Relaxed crystal structures

Nb7S8 (P3m1), relaxed in r2SCAN:
{"group": "P3m1", "cell": {"a": 6.782, "c": 6.372}, "sites": [["Nb", "1a", 0, 0, 0], ["Nb", "3d", 0.473, 0.527, 0.4922], ["Nb", "3d", 0.526, 0.474, 0.9913], ["S", "1b", "1/3", "2/3", 0.2005], ["S", "1c", "2/3", "1/3", 0.6973], ["S", "3d", 0.1636, 0.8364, 0.7522], ["S", "3d", 0.8376, 0.1624, 0.259]]}

TiNb4S8 (R3m), relaxed in r2SCAN:
{"group": "R3m", "cell": {"a": 6.702, "c": 18.072}, "sites": [["Ti", "3a", 0, 0, 0.17], ["Nb", "3a", 0, 0, -0.0042], ["Nb", "9b", 0.5034, 0.4966, -0.0035], ["S", "9b", 0.1662, 0.8338, 0.0831], ["S", "9b", 0.1644, 0.8356, 0.9099], ["S", "3a", 0, 0, 0.7501], ["S", "3a", 0, 0, 0.5762]]}

TiNb2S4 (Pnnm), relaxed in PBEsol:
{"group": "Pnnm", "cell": {"a": 5.721, "b": 12.569, "c": 3.244}, "sites": [["Ti", "2a", 0, 0, 0], ["Nb", "4g", -0.0109, 0.2514, 0], ["S", "4g", 0.3227, 0.1241, 0], ["S", "4g", 0.3185, 0.3794, 0]]}

Ti2Nb7S14 (Cmcm), relaxed in r2SCAN:
{"group": "Cmcm", "cell": {"a": 23.37, "b": 5.783, "c": 12.468}, "sites": [["Ti", "8e", 0.1417, 0, 0], ["Nb", "4c", 0, 0.013, 0.25], ["Nb", "8g", 0.1431, -0.0006, 0.25], ["Nb", "8g", 0.2857, -0.001, 0.25], ["Nb", "8g", 0.4299, -0.0038, 0.25], ["S", "8f", 0, 0.3355, 0.1233], ["S", "16h", 0.1423, 0.3326, 0.1237], ["S", "16h", 0.2855, 0.3322, 0.1234], ["S", "16h", 0.4289, 0.3348, 0.124]]}
